Relaxed point defects in NbNCl2 (C2/m)

Each is one defect in a periodic cell, named by the atoms that it adds and removes. Nearby atoms may have rearranged, and its site needn't be the most stable one. Unless it was free, the lattice is the bulk crystal's, which may come from another functional.

N in place of one Nb atom (Cl24N13Nb11, charge +3, atomic moments summing to 0.7 μB), loosely relaxed in r2SCAN+rVV10:
48
Lattice="2.449 5.9938 7.3243 -2.449 5.9938 -7.3243 -11.4647 0 0.0125" pbc="T T T"
N -6.074 6.017 -7.136
Nb -12.035 6.078 -6.597
Cl -2.845 5.981 -5.75
Cl -5.699 4.012 -4.547
Cl -5.561 8.079 -4.467
Cl -11.297 6.118 -4.444
Cl -2.506 8.131 -2.979
Cl -2.39 3.886 -2.905
Cl -8.172 2.277 -2.667
Cl -8.132 5.836 -2.181
Cl -5.105 5.996 -1.674
Cl -5.313 10.083 -1.55
Cl -5.174 2.075 -1.501
Cl -10.837 3.895 -1.496
Cl -10.925 8.071 -1.424
Nb -1.929 8.054 -0.793
Nb -1.844 3.985 -0.693
N -8.494 6.606 -0.674
Nb -7.624 10.028 -0.605
Nb -7.432 1.893 -0.545
N -8.131 7.807 -0.462
N -1.994 6.034 -0.415
N -1.936 10.014 -0.266
N -1.864 2.004 -0.206
N -9.319 6.021 0.148
N -3.687 8.054 0.057
N -3.592 3.968 0.166
N -7.519 3.978 0.337
Nb -3.83 6.024 0.251
N -9.244 2.07 0.375
N -9.303 9.992 0.558
Nb -3.753 10.019 0.552
Nb -3.663 2.025 0.65
Nb -9.641 3.977 0.695
Nb -9.809 8.179 0.891
Cl -6.528 4.935 1.184
Cl -6.252 9.701 1.446
Cl -0.457 4.224 1.53
Cl -6.084 1.676 1.576
Cl -0.571 7.943 1.641
Cl -4.012 6.136 2.552
Cl -8.741 7.68 2.814
Cl -9.105 4.056 2.921
Cl -0.044 6.063 4.459
Cl -5.912 3.922 4.56
Cl -8.391 6.011 5.865
Nb 0.579 6.016 6.651
N -5.325 5.967 6.974

N in place of one Nb atom (Cl24N13Nb11, charge +1, atomic moments summing to 0.9 μB), loosely relaxed in r2SCAN+rVV10:
48
Lattice="2.449 5.9938 7.3243 -2.449 5.9938 -7.3243 -11.4647 0 0.0125" pbc="T T T"
N -6.069 5.965 -7.082
Nb -11.967 6.131 -6.616
Cl -2.853 5.887 -5.741
Cl -5.69 3.887 -4.537
Cl -5.585 8.073 -4.465
Cl -11.292 6.087 -4.422
Cl -2.515 8.112 -2.975
Cl -2.366 3.792 -2.877
Cl -8.19 2.265 -2.639
Cl -8.187 5.956 -2.295
Cl -5.093 5.911 -1.758
Cl -10.849 3.955 -1.508
Cl -10.956 8.087 -1.463
Cl -5.278 10.066 -1.536
Cl -5.198 1.953 -1.446
Nb -1.947 7.998 -0.774
N -8.484 6.663 -0.722
Nb -1.814 3.935 -0.648
Nb -7.623 10.139 -0.584
N -8.137 7.871 -0.49
Nb -7.548 2.137 -0.435
N -2.025 5.988 -0.431
N -1.868 1.959 -0.166
N -1.949 9.954 -0.239
N -3.726 7.996 0.042
N -3.609 3.921 0.15
N -9.279 6.061 0.085
Nb -3.87 5.959 0.219
N -7.489 4.038 0.257
N -9.408 2.064 0.368
N -9.314 10.003 0.507
Nb -3.7 1.986 0.64
Nb -3.764 9.964 0.558
Nb -9.506 4.045 0.673
Nb -9.778 8.191 0.826
Cl -6.491 5.04 1.171
Cl -0.448 4.208 1.505
Cl -6.248 9.736 1.477
Cl -6.105 1.762 1.638
Cl -0.568 7.85 1.574
Cl -3.887 6.101 2.556
Cl -8.801 7.767 2.831
Cl -9.045 4.093 2.929
Cl -0.016 6.023 4.522
Cl -5.882 4.044 4.561
Cl -8.415 5.984 5.865
Nb 0.606 5.972 6.727
N -5.286 6.021 7.043

N in place of one Nb atom (Cl24N13Nb11, charge -1, atomic moments summing to 0.8 μB), loosely relaxed in r2SCAN+rVV10:
48
Lattice="2.449 5.9938 7.3243 -2.449 5.9938 -7.3243 -11.4647 0 0.0125" pbc="T T T"
N -6.082 6.011 -6.867
Nb -11.838 6.002 -6.518
Cl -2.907 5.986 -5.597
Cl -5.618 3.867 -4.381
Cl -11.301 6.008 -4.262
Cl -5.614 8.131 -4.345
Cl -8.25 5.23 -2.973
Cl -2.556 8.197 -2.861
Cl -2.548 3.796 -2.836
N -9.028 6.182 -1.791
Cl -10.999 3.665 -1.57
Cl -5.204 6.003 -1.578
Cl -11.029 8.363 -1.581
Cl -5.163 1.896 -1.392
Cl -5.177 10.14 -1.426
N -9.455 5.915 -0.736
Nb -1.961 4.068 -0.62
Nb -1.964 7.943 -0.645
Nb -7.509 2.061 -0.469
Nb -7.529 9.938 -0.525
N -2.05 6.008 -0.449
N -7.828 3.944 -0.29
N -7.85 8.073 -0.303
N -1.957 9.998 -0.084
N -1.945 2.022 -0.047
N -3.714 4.007 0.242
N -3.722 8.007 0.215
N -9.409 1.992 0.469
Nb -9.536 3.858 0.513
Nb -4.073 6.012 0.503
Nb -9.563 8.163 0.493
N -9.431 10.019 0.452
Nb -3.709 2.031 0.747
Nb -3.716 9.988 0.702
Cl -0.459 4.294 1.437
Cl -0.477 7.74 1.432
Cl -6.139 6.012 1.574
Cl -6.177 9.811 1.616
Cl -6.176 2.122 1.68
Cl -8.938 4.308 2.711
Cl -3.101 6.025 2.655
Cl -8.954 7.709 2.69
Cl -5.726 4.196 4.606
Cl -5.688 7.787 4.647
Cl 0.043 6.031 4.694
Cl -8.421 6.022 6.012
Nb 0.62 6.015 6.934
N -5.237 5.997 7.32

Nb in place of one Cl atom (Cl23N12Nb13, charge +2, atomic moments summing to 1.8 μB), loosely relaxed in r2SCAN+rVV10:
48
Lattice="2.449 5.9938 7.3243 -2.449 5.9938 -7.3243 -11.4647 0 0.0125" pbc="T T T"
N -6.49 5.997 -6.893
Nb -12.1 5.99 -6.642
Nb -8.553 5.995 -6.077
Cl -2.82 5.988 -5.644
Cl -10.644 5.986 -4.556
Cl -5.763 4.053 -4.403
Cl -5.735 7.93 -4.394
Cl -2.503 3.991 -2.766
Cl -2.501 7.992 -2.779
Cl -5.256 2.173 -1.497
Cl -10.96 4.066 -1.487
Cl -10.962 7.915 -1.496
Cl -5.246 9.835 -1.516
Cl -5.351 5.988 -1.405
Nb -7.697 2.112 -0.841
Nb -7.684 9.851 -0.838
Nb -1.893 3.972 -0.565
Nb -1.897 8.018 -0.577
N -7.788 4.017 -0.497
N -7.795 7.953 -0.525
N -2.023 2 -0.123
Nb -7.475 5.984 -0.124
N -1.905 5.998 -0.112
N -2.028 9.991 -0.134
N -9.294 10.044 0.244
N -9.305 1.935 0.253
N -3.703 4.048 0.317
N -3.709 7.943 0.299
N -9.379 5.99 0.414
Nb -9.546 3.97 0.625
Nb -9.551 8.009 0.613
Nb -3.834 2.078 0.689
Nb -3.639 5.997 0.737
Nb -3.839 9.912 0.672
Cl -0.419 8.092 1.546
Cl -0.419 3.908 1.558
Cl -6.26 2.384 1.693
Cl -6.275 9.593 1.655
Cl -6.264 5.998 1.847
Cl -8.983 8.071 2.839
Cl -8.977 3.916 2.85
Cl -3.135 6.011 2.968
Cl -6.018 4.155 4.396
Cl -6.041 7.854 4.394
Cl -0.233 6.005 4.637
Cl -8.709 5.99 5.974
Nb 0.295 5.998 6.832
N -4.795 6.004 7.118

Nb in place of one Cl atom (Cl23N12Nb13, charge +4), loosely relaxed in r2SCAN+rVV10:
48
Lattice="2.449 5.9938 7.3243 -2.449 5.9938 -7.3243 -11.4647 0 0.0125" pbc="T T T"
Nb -11.943 5.997 -6.912
N -6.265 5.998 -6.514
Nb -4.107 5.997 -6.37
Cl -1.88 5.994 -4.968
Cl -5.048 4.345 -4.439
Cl -5.05 7.646 -4.435
Cl -8.073 5.994 -2.877
Cl -2.476 3.683 -2.654
Cl -2.476 8.303 -2.655
Cl -5.017 1.786 -1.465
Cl -10.936 4.01 -1.504
Cl -10.934 7.984 -1.507
Cl -5.015 10.21 -1.469
Cl -5.061 5.993 -1.407
Nb -7.588 2.021 -0.675
Nb -7.513 5.997 -0.674
Nb -7.586 9.974 -0.675
Nb -1.828 4.02 -0.504
Nb -1.825 7.955 -0.507
N -1.953 5.992 -0.364
N -2.283 1.669 -0.272
N -7.627 4 -0.264
N -7.628 7.994 -0.268
N -2.283 10.329 -0.277
N -9.354 1.995 0.127
N -9.353 9.998 0.128
N -9.322 5.997 0.198
Nb -9.438 4.032 0.568
N -3.489 3.99 0.572
Nb -9.438 7.961 0.566
N -3.486 8 0.566
Nb -3.797 5.996 0.809
Nb -3.858 2.052 0.945
Nb -3.852 9.94 0.938
Cl -0.403 3.692 1.493
Cl -0.403 8.296 1.489
Cl -6.198 2.066 1.588
Cl -6.114 5.999 1.587
Cl -6.194 9.927 1.582
Cl -8.855 3.964 2.772
Cl -8.854 8.033 2.77
Cl -3.076 5.999 2.956
Cl 0.203 5.999 3.939
Cl -5.621 3.952 4.428
Cl -5.624 8.043 4.428
Nb -0.65 5.998 6.045
Cl -8.924 5.997 6.273
N -5.2 5.997 7.084

Nb in place of one Cl atom (Cl23N12Nb13, charge +6), loosely relaxed in r2SCAN+rVV10:
48
Lattice="2.449 5.9938 7.3243 -2.449 5.9938 -7.3243 -11.4647 0 0.0125" pbc="T T T"
Nb -12.031 5.983 -6.628
N -6.066 5.999 -6.541
Cl -3.022 5.992 -5.778
Nb -6.899 5.996 -4.903
Cl -5.67 3.862 -4.54
Cl -11.413 5.979 -4.455
Cl -5.692 8.14 -4.536
Cl -2.45 4.178 -2.828
Cl -2.463 7.809 -2.826
Cl -6.608 5.99 -2.375
Cl -5.306 1.916 -1.515
Cl -10.888 4.142 -1.482
Cl -10.896 7.82 -1.488
Cl -5.32 10.071 -1.501
Nb -7.813 1.976 -0.705
Nb -1.704 4.072 -0.708
Nb -1.709 7.92 -0.709
Nb -7.833 9.988 -0.734
N -2.22 2.05 -0.404
N -2.224 9.942 -0.407
N -7.714 3.933 -0.07
Nb -7.55 5.982 -0.106
N -1.819 5.994 -0.116
N -7.726 8.048 -0.09
N -3.726 4.198 0.232
N -3.72 7.795 0.236
N -9.529 9.992 0.243
N -9.512 1.981 0.261
Nb -3.929 2.34 0.383
Nb -3.929 9.651 0.389
N -9.322 5.987 0.547
Nb -9.535 3.918 0.815
Nb -9.538 8.056 0.807
Nb -3.449 5.994 1.004
Cl -0.507 3.764 1.536
Cl -0.507 8.224 1.533
Cl -6.006 6.005 1.718
Cl -6.174 1.687 1.789
Cl -6.163 10.309 1.817
Cl -8.992 3.82 3
Cl -8.977 8.166 2.987
Cl -2.891 5.983 3.165
Cl -5.996 3.906 4.432
Cl -5.973 8.074 4.46
Cl -0.086 5.996 4.6
Cl -8.652 6.003 5.862
Nb 0.583 5.997 6.759
N -5.382 5.981 7.051

Nb in place of one Cl atom (Cl23N12Nb13, charge +3, atomic moments summing to 0.9 μB), loosely relaxed in r2SCAN+rVV10:
48
Lattice="2.449 5.9938 7.3243 -2.449 5.9938 -7.3243 -11.4647 0 0.0125" pbc="T T T"
N -6.507 6.002 -6.876
Nb -12.109 5.989 -6.709
Nb -8.576 5.994 -6.09
Cl -2.802 5.989 -5.671
Cl -10.678 5.976 -4.592
Cl -5.739 4.042 -4.393
Cl -5.704 7.954 -4.383
Cl -2.495 3.984 -2.777
Cl -2.494 8.008 -2.791
Cl -5.283 2.194 -1.497
Cl -10.94 4.098 -1.467
Cl -10.944 7.871 -1.48
Cl -5.266 9.834 -1.52
Cl -5.33 5.998 -1.435
Nb -7.678 2.108 -0.871
Nb -7.66 9.819 -0.873
Nb -1.922 3.973 -0.575
N -7.823 7.928 -0.552
Nb -1.923 8.024 -0.589
N -7.807 4.027 -0.497
Nb -7.434 5.966 -0.165
N -2.031 2.006 -0.121
N -1.913 6.001 -0.119
N -2.034 9.993 -0.136
N -9.244 1.953 0.328
N -3.715 4.052 0.325
N -3.72 7.946 0.305
N -9.223 10.019 0.31
N -9.276 5.988 0.509
Nb -9.587 3.955 0.628
Nb -9.59 8.022 0.611
Nb -3.833 2.09 0.72
Nb -3.837 9.908 0.698
Nb -3.637 6.002 0.752
Cl -0.419 8.095 1.54
Cl -0.423 3.918 1.554
Cl -6.261 2.372 1.711
Cl -6.275 9.594 1.655
Cl -6.253 5.991 1.82
Cl -8.99 3.943 2.84
Cl -8.992 8.038 2.824
Cl -3.127 6.017 2.977
Cl -6.054 4.163 4.4
Cl -6.083 7.843 4.399
Cl -0.238 6.012 4.648
Cl -8.681 5.986 5.957
Nb 0.264 6.001 6.845
N -4.812 6.014 7.098

Nb in place of one Cl atom (Cl23N12Nb13, charge +5, atomic moments summing to 0.9 μB), loosely relaxed in r2SCAN+rVV10:
48
Lattice="2.449 5.9938 7.3243 -2.449 5.9938 -7.3243 -11.4647 0 0.0125" pbc="T T T"
Nb -11.999 5.983 -6.655
N -6.205 5.993 -6.702
Cl -2.996 6.003 -5.768
Nb -7.121 5.973 -5.023
Cl -5.674 3.993 -4.463
Cl -11.388 5.981 -4.469
Cl -5.683 7.979 -4.47
Cl -2.436 4.198 -2.766
Cl -2.44 7.816 -2.773
Cl -8.132 6 -2.665
Cl -5.224 2.052 -1.498
Cl -10.872 4.091 -1.464
Cl -10.874 7.869 -1.464
Cl -5.229 9.929 -1.499
Nb -7.72 1.975 -0.673
Nb -7.727 9.995 -0.687
Nb -1.68 4.088 -0.64
Nb -1.691 7.912 -0.645
N -2.143 2.053 -0.348
Nb -7.632 5.988 -0.286
N -2.133 9.943 -0.347
N -7.699 3.953 -0.121
N -1.772 5.994 -0.055
N -7.706 8.022 -0.129
N -9.445 1.981 0.266
N -3.653 4.193 0.307
N -3.641 7.803 0.292
N -9.454 9.992 0.256
Nb -3.85 2.322 0.468
N -9.326 5.985 0.506
Nb -3.839 9.692 0.462
Nb -9.488 3.905 0.806
Nb -9.498 8.066 0.796
Nb -3.427 6.005 1.068
Cl -5.962 6.001 1.529
Cl -0.439 3.784 1.589
Cl -0.443 8.208 1.587
Cl -6.205 1.891 1.667
Cl -6.204 10.069 1.676
Cl -8.893 3.844 2.983
Cl -8.9 8.125 2.975
Cl -2.914 6.007 3.239
Cl -5.877 3.951 4.462
Cl -5.871 8.026 4.474
Cl -0.049 5.991 4.619
Cl -8.624 5.996 5.892
Nb 0.544 6.007 6.805
N -5.318 5.983 7.066

Nb in place of one Cl atom (Cl23N12Nb13, charge +7, atomic moments summing to 0.7 μB), loosely relaxed in r2SCAN+rVV10:
48
Lattice="2.449 5.9938 7.3243 -2.449 5.9938 -7.3243 -11.4647 0 0.0125" pbc="T T T"
N -6.077 5.997 -6.563
Nb -12.061 6.056 -6.606
Cl -3.041 6.023 -5.784
Nb -6.887 5.999 -4.923
Cl -5.657 3.892 -4.53
Cl -5.666 8.116 -4.543
Cl -11.409 5.909 -4.449
Cl -2.472 4.179 -2.852
Cl -2.438 7.797 -2.855
Cl -6.621 6.041 -2.347
Cl -5.301 1.915 -1.522
Cl -10.895 4.157 -1.487
Cl -10.887 7.942 -1.479
Cl -5.328 10.071 -1.504
Nb -7.782 1.981 -0.692
Nb -1.706 4.066 -0.75
Nb -1.731 7.921 -0.732
Nb -7.784 9.983 -0.716
N -2.211 2.048 -0.419
N -2.232 9.939 -0.406
N -7.713 3.935 -0.063
Nb -7.529 5.942 -0.108
N -1.801 5.994 -0.139
N -7.756 8.072 -0.062
N -3.724 4.203 0.213
N -3.73 7.78 0.216
N -9.518 1.996 0.258
N -9.602 9.998 0.273
Nb -3.921 2.343 0.376
Nb -3.93 9.638 0.402
N -9.322 5.978 0.556
Nb -9.561 3.919 0.848
Nb -9.561 7.973 0.83
Nb -3.423 5.986 0.994
Cl -0.495 3.764 1.536
Cl -0.511 8.2 1.535
Cl -6.027 6.012 1.712
Cl -6.16 1.687 1.765
Cl -6.145 10.292 1.779
Cl -8.975 3.807 3.015
Cl -8.973 8.269 2.981
Cl -2.882 5.981 3.165
Cl -5.999 3.9 4.485
Cl -5.968 8.068 4.49
Cl -0.065 6.001 4.582
Cl -8.636 5.872 5.868
Nb 0.568 5.994 6.743
N -5.405 5.972 7.09

Nb in place of one N atom (Cl24N11Nb13, charge +2), loosely relaxed in r2SCAN+rVV10:
48
Lattice="2.449 5.9938 7.3243 -2.449 5.9938 -7.3243 -11.4647 0 0.0125" pbc="T T T"
Nb -12.131 6.003 -6.779
Cl -3.003 5.99 -5.904
Cl -11.446 6.006 -4.598
Cl -5.654 7.66 -4.552
Cl -5.653 4.302 -4.538
Cl -2.516 4.11 -2.707
Cl -2.517 7.873 -2.704
Cl -8.174 6.005 -2.631
Cl -5.16 2.263 -1.678
Cl -5.164 9.71 -1.668
Cl -10.987 4.171 -1.399
Cl -5.166 5.985 -1.354
Cl -10.987 7.832 -1.394
Nb -7.845 2.019 -0.667
Nb -7.843 9.981 -0.659
Nb -1.874 3.941 -0.502
Nb -1.875 8.031 -0.498
Nb -7.592 6.001 -0.409
N -2.117 1.948 -0.331
N -2.121 10.028 -0.318
N -7.765 3.979 -0.111
N -2.03 5.99 -0.126
N -7.762 8.018 -0.104
N -9.558 2.009 0.183
N -9.555 9.987 0.194
N -3.644 3.952 0.533
N -9.398 5.999 0.484
N -3.65 8.021 0.537
Nb -3.855 2.051 0.626
Nb -3.854 9.921 0.637
Nb -9.556 4.022 0.74
Nb -3.739 5.987 0.705
Nb -9.555 7.98 0.746
Cl -6.228 1.751 1.349
Cl -6.227 10.252 1.355
Cl -0.493 3.808 1.63
Cl -0.495 8.163 1.636
Cl -6.196 5.995 1.693
Cl -8.944 3.805 2.934
Cl -8.946 8.189 2.941
Cl -3.154 5.981 3.098
Cl 0.008 5.979 4.161
Cl -5.845 3.78 4.437
Cl -5.844 8.213 4.428
Nb -1.931 5.985 5.471
Cl -8.563 5.993 5.631
Nb 0.574 5.986 6.531
N -5.441 5.999 6.899

Nb in place of one N atom (Cl24N11Nb13, charge +4), loosely relaxed in r2SCAN+rVV10:
48
Lattice="2.449 5.9938 7.3243 -2.449 5.9938 -7.3243 -11.4647 0 0.0125" pbc="T T T"
Nb -11.846 5.992 -6.893
Cl -2.774 5.994 -5.896
Cl -11.203 5.992 -4.731
Cl -5.461 4.253 -4.349
Cl -5.462 7.733 -4.349
Cl -8.246 5.992 -2.8
Cl -2.522 3.908 -2.689
Cl -2.52 8.079 -2.689
Cl -5.194 2.291 -1.542
Cl -11.028 4.062 -1.486
Cl -11.028 7.922 -1.486
Cl -5.194 9.693 -1.543
Cl -5.178 5.992 -1.399
Nb -7.755 2.108 -0.859
Nb -7.755 9.877 -0.861
Nb -7.668 5.993 -0.591
Nb -1.836 4.04 -0.522
Nb -1.836 7.947 -0.522
N -2.124 5.993 -0.325
N -2.129 1.843 -0.196
N -7.726 3.988 -0.247
N -7.726 7.997 -0.248
N -2.129 10.144 -0.196
N -9.498 2.004 0.064
N -9.499 9.982 0.063
N -9.431 5.993 0.313
Nb -9.534 3.974 0.646
N -3.585 3.981 0.569
Nb -9.534 8.012 0.646
N -3.586 8.005 0.569
Nb -3.905 5.993 0.724
Nb -3.713 2.112 0.872
Nb -3.712 9.874 0.873
Cl -6.103 1.573 1.34
Cl -6.103 10.412 1.34
Cl -0.477 3.996 1.579
Cl -6.244 5.993 1.589
Cl -0.476 7.99 1.579
Cl -8.921 3.774 2.823
Cl -8.92 8.211 2.823
Cl -3.311 5.993 2.955
Cl -5.87 3.768 4.28
Cl -5.869 8.218 4.28
Cl -0.827 5.992 4.946
Cl -8.65 5.993 5.435
Nb -3.019 5.992 6.635
Nb 0.844 5.993 6.67
N -5.19 5.992 6.757

Nb in place of one N atom (Cl24N11Nb13, charge -2, atomic moments summing to 1.7 μB), loosely relaxed in r2SCAN+rVV10:
48
Lattice="2.449 5.9938 7.3243 -2.449 5.9938 -7.3243 -11.4647 0 0.0125" pbc="T T T"
Nb -11.998 5.993 -6.924
Cl -2.91 5.994 -5.927
Cl -11.37 5.994 -4.693
Cl -5.666 4.324 -4.515
Cl -5.663 7.662 -4.517
Cl -2.53 4.151 -2.678
Cl -8.207 5.994 -2.69
Cl -2.529 7.838 -2.677
Cl -5.166 2.371 -1.652
Cl -5.167 9.613 -1.65
Cl -11.012 4.136 -1.433
Cl -11.012 7.851 -1.433
Cl -5.15 5.992 -1.342
Nb -7.808 2.018 -0.685
Nb -7.809 9.968 -0.684
Nb -1.908 3.932 -0.439
Nb -7.673 5.993 -0.425
Nb -1.908 8.053 -0.437
N -2.042 1.963 -0.278
N -2.044 10.023 -0.273
N -7.662 3.981 -0.161
N -7.662 8.006 -0.161
N -1.99 5.993 -0.014
N -9.606 2.026 0.13
N -9.606 9.96 0.132
N -9.5 5.993 0.385
N -3.671 3.957 0.544
N -3.672 8.028 0.544
Nb -3.842 1.981 0.612
Nb -3.843 10.003 0.614
Nb -9.492 3.979 0.68
Nb -3.734 5.991 0.717
Nb -9.492 8.007 0.681
Cl -6.241 1.824 1.415
Cl -6.243 10.163 1.416
Cl -0.461 3.855 1.655
Cl -6.252 5.993 1.695
Cl -0.461 8.13 1.656
Cl -8.925 3.814 2.915
Cl -8.925 8.172 2.915
Cl -3.281 5.992 3.148
Cl -0.22 5.989 4.256
Cl -5.825 3.763 4.392
Cl -5.825 8.223 4.391
Cl -8.605 5.992 5.598
Nb -2.131 5.992 5.749
Nb 0.471 5.993 6.585
N -5.202 5.993 6.811

Nb in place of one N atom (Cl24N11Nb13, charge +3, atomic moments summing to 0.9 μB), loosely relaxed in r2SCAN+rVV10:
48
Lattice="2.449 5.9938 7.3243 -2.449 5.9938 -7.3243 -11.4647 0 0.0125" pbc="T T T"
Nb -12.089 5.998 -6.742
Cl -2.998 5.99 -5.9
Cl -11.422 5.999 -4.565
Cl -5.609 4.316 -4.522
Cl -5.612 7.654 -4.533
Cl -2.53 4.116 -2.704
Cl -2.53 7.87 -2.7
Cl -8.184 6.001 -2.639
Cl -5.169 2.223 -1.68
Cl -5.174 9.747 -1.672
Cl -11.009 4.155 -1.398
Cl -5.167 5.99 -1.351
Cl -11.01 7.845 -1.394
Nb -7.843 2.017 -0.665
Nb -7.841 9.978 -0.661
Nb -1.875 3.94 -0.515
Nb -1.876 8.038 -0.511
N -2.196 1.925 -0.397
Nb -7.609 5.998 -0.422
N -2.206 10.058 -0.391
N -2.098 5.992 -0.195
N -7.772 3.978 -0.116
N -7.769 8.016 -0.11
N -9.551 2.003 0.199
N -9.549 9.988 0.204
N -9.407 5.997 0.475
N -3.651 3.944 0.559
N -3.653 8.033 0.567
Nb -3.869 2.057 0.682
Nb -9.554 4.015 0.741
Nb -3.779 5.987 0.713
Nb -9.552 7.98 0.746
Nb -3.87 9.917 0.693
Cl -6.221 1.765 1.368
Cl -6.22 10.234 1.374
Cl -0.531 3.796 1.607
Cl -0.531 8.186 1.611
Cl -6.196 5.993 1.693
Cl -8.96 3.805 2.935
Cl -8.961 8.186 2.94
Cl -3.102 5.983 3.071
Cl 0.101 5.987 4.163
Cl -5.851 3.793 4.439
Cl -5.85 8.198 4.434
Nb -1.877 5.984 5.416
Cl -8.509 5.993 5.633
Nb 0.687 5.99 6.549
N -5.427 5.997 6.923

Nb in place of one N atom (Cl24N11Nb13, charge +5, atomic moments summing to 0.9 μB), loosely relaxed in r2SCAN+rVV10:
48
Lattice="2.449 5.9938 7.3243 -2.449 5.9938 -7.3243 -11.4647 0 0.0125" pbc="T T T"
Nb -11.863 5.994 -6.882
Cl -2.736 5.992 -5.878
Cl -11.164 5.994 -4.746
Cl -5.414 4.25 -4.288
Cl -5.42 7.721 -4.295
Cl -8.245 5.995 -2.804
Cl -2.518 3.864 -2.667
Cl -2.52 8.12 -2.663
Cl -5.233 2.238 -1.613
Cl -5.234 9.745 -1.604
Cl -11.026 4.093 -1.468
Cl -11.027 7.898 -1.466
Cl -5.174 5.995 -1.39
Nb -7.799 2.138 -0.936
Nb -7.8 9.852 -0.94
Nb -7.637 5.995 -0.612
Nb -1.852 4.036 -0.505
Nb -1.852 7.945 -0.501
N -7.742 3.984 -0.288
N -2.143 5.991 -0.314
N -7.74 8.007 -0.288
N -2.136 1.831 -0.156
N -2.139 10.152 -0.151
N -9.466 1.983 0.046
N -9.465 10.007 0.045
N -9.377 5.995 0.362
Nb -9.553 3.993 0.635
N -3.588 3.973 0.601
Nb -9.551 7.997 0.636
N -3.585 8.007 0.611
Nb -3.92 5.986 0.76
Nb -3.691 2.109 0.95
Nb -3.69 9.866 0.958
Cl -6.083 1.583 1.306
Cl -6.073 10.421 1.314
Cl -0.464 3.971 1.584
Cl -6.254 5.994 1.592
Cl -0.462 8.009 1.586
Cl -8.932 3.749 2.797
Cl -8.928 8.242 2.796
Cl -3.318 5.987 2.976
Cl -5.947 3.703 4.223
Cl -5.945 8.284 4.225
Cl -0.786 5.989 4.937
Cl -8.657 5.994 5.451
Nb -2.981 5.995 6.623
N -5.174 5.995 6.712
Nb 0.837 5.991 6.684
